Relaxed crystal structures

PdInSn (Fmmm), relaxed in r2SCAN:
{"group": "Fmmm", "cell": {"a": 5.67, "b": 9.212, "c": 9.447}, "sites": [["Pd", "8f", 0.25, 0.25, 0.25], ["In", "8h", 0, 0.1618, 0], ["Sn", "8i", 0, 0, 0.3408]]}

Pt2InSn (P-6m2), relaxed in r2SCAN:
{"group": "P-6m2", "cell": {"a": 4.12, "c": 5.519}, "sites": [["Pt", "2g", 0, 0, 0.251], ["In", "1c", "1/3", "2/3", 0], ["Sn", "1f", "2/3", "1/3", 0.5]]}

Pt4InSn (Amm2), relaxed in r2SCAN:
{"group": "Amm2", "cell": {"a": 4.022, "b": 3.961, "c": 12.708}, "sites": [["In", "2a", 0, 0, 0.351], ["Sn", "2a", 0, 0, 0.6595], ["Pt", "2a", 0, 0, 0.0075], ["Pt", "2b", 0.5, 0, 0.5058], ["Pt", "2b", 0.5, 0, 0.1751], ["Pt", "2b", 0.5, 0, 0.8405]]}

Pt4InSn (Cm), relaxed in r2SCAN:
{"group": "Cm", "cell": {"a": 12.88, "b": 3.864, "c": 4.145, "beta": 95.3}, "sites": [["In", "2a", 0.351, 0, 0], ["Sn", "2a", 0.6544, 0, 0.1116], ["Pt", "2a", 0.0046, 0, 0.0539], ["Pt", "2a", 0.5012, 0, 0.5518], ["Pt", "2a", 0.1683, 0, 0.631], ["Pt", "2a", 0.8355, 0, 0.4819]]}

InSnTe2 (P4/mmm), relaxed in r2SCAN:
{"group": "P4/mmm", "cell": {"a": 4.457, "c": 6.309}, "sites": [["In", "1a", 0, 0, 0], ["Sn", "1d", 0.5, 0.5, 0.5], ["Te", "1c", 0.5, 0.5, 0], ["Te", "1b", 0, 0, 0.5]]}

Pt3InSn (R-3m), relaxed in r2SCAN:
{"group": "R-3m", "cell": {"a": 5.551, "c": 21.674}, "sites": [["Pt", "18h", 0.4972, 0.5028, 0.1034], ["Sn", "6c", 0, 0, 0.121], ["In", "6c", 0, 0, 0.3309]]}

Pt4InSn (Pmc21), relaxed in r2SCAN:
{"group": "Pmc2_1", "cell": {"a": 4.119, "b": 8.523, "c": 5.784}, "sites": [["Pt", "2a", 0, 0.9644, 0.038], ["Pt", "2a", 0, 0.3241, 0.0964], ["In", "2a", 0, 0.3527, 0.6299], ["Pt", "2b", 0.5, 0.5229, 0.8618], ["Pt", "2b", 0.5, 0.1655, 0.8235], ["Sn", "2b", 0.5, 0.1563, 0.2853]]}

Pt10In3Sn3 (R3m), relaxed in r2SCAN:
{"group": "R3m", "cell": {"a": 5.579, "c": 34.369}, "sites": [["Pt", "9b", 0.5022, 0.4978, 0], ["Pt", "3a", 0, 0, 0.9975], ["Sn", "3a", 0, 0, 0.3952], ["Sn", "3a", 0, 0, 0.7304], ["Pt", "9b", 0.4991, 0.5009, 0.1288], ["In", "3a", 0, 0, 0.13], ["In", "3a", 0, 0, 0.5294], ["In", "3a", 0, 0, 0.8619], ["Pt", "9b", 0.5008, 0.4992, 0.2599], ["Sn", "3a", 0, 0, 0.2663]]}

Pt3InSn (R-3m), relaxed in r2SCAN:
{"group": "R-3m", "cell": {"a": 5.629, "c": 20.866}, "sites": [["Pt", "18h", 0.4969, 0.5031, 0.1032], ["In", "6c", 0, 0, 0.1174], ["Sn", "6c", 0, 0, 0.3305]]}

Rh3InSn (R-3m), relaxed in r2SCAN:
{"group": "R-3m", "cell": {"a": 5.556, "c": 19.918}, "sites": [["Rh", "18h", 0.5008, 0.4992, 0.1106], ["Sn", "6c", 0, 0, 0.1087], ["In", "6c", 0, 0, 0.3346]]}

Pd4InSn (Pmc21), relaxed in r2SCAN:
{"group": "Pmc2_1", "cell": {"a": 4.26, "b": 8.258, "c": 5.678}, "sites": [["Pd", "2a", 0, 0.9649, 0.038], ["Pd", "2a", 0, 0.3131, 0.1425], ["In", "2a", 0, 0.3592, 0.67], ["Pd", "2b", 0.5, 0.5285, 0.9116], ["Pd", "2b", 0.5, 0.1799, 0.8197], ["Sn", "2b", 0.5, 0.1464, 0.2907]]}

Pt3In2Sn (P6/mmm), relaxed in r2SCAN:
{"group": "P6/mmm", "cell": {"a": 5.562, "c": 4.618}, "sites": [["Pt", "3f", 0.5, 0, 0], ["Sn", "1a", 0, 0, 0], ["In", "2d", "1/3", "2/3", 0.5]]}

Ni3InSn (R-3m), relaxed in r2SCAN:
{"group": "R-3m", "cell": {"a": 5.181, "c": 19.758}, "sites": [["Ni", "18h", 0.4945, 0.5055, 0.1099], ["Sn", "6c", 0, 0, 0.1146], ["In", "6c", 0, 0, 0.3306]]}
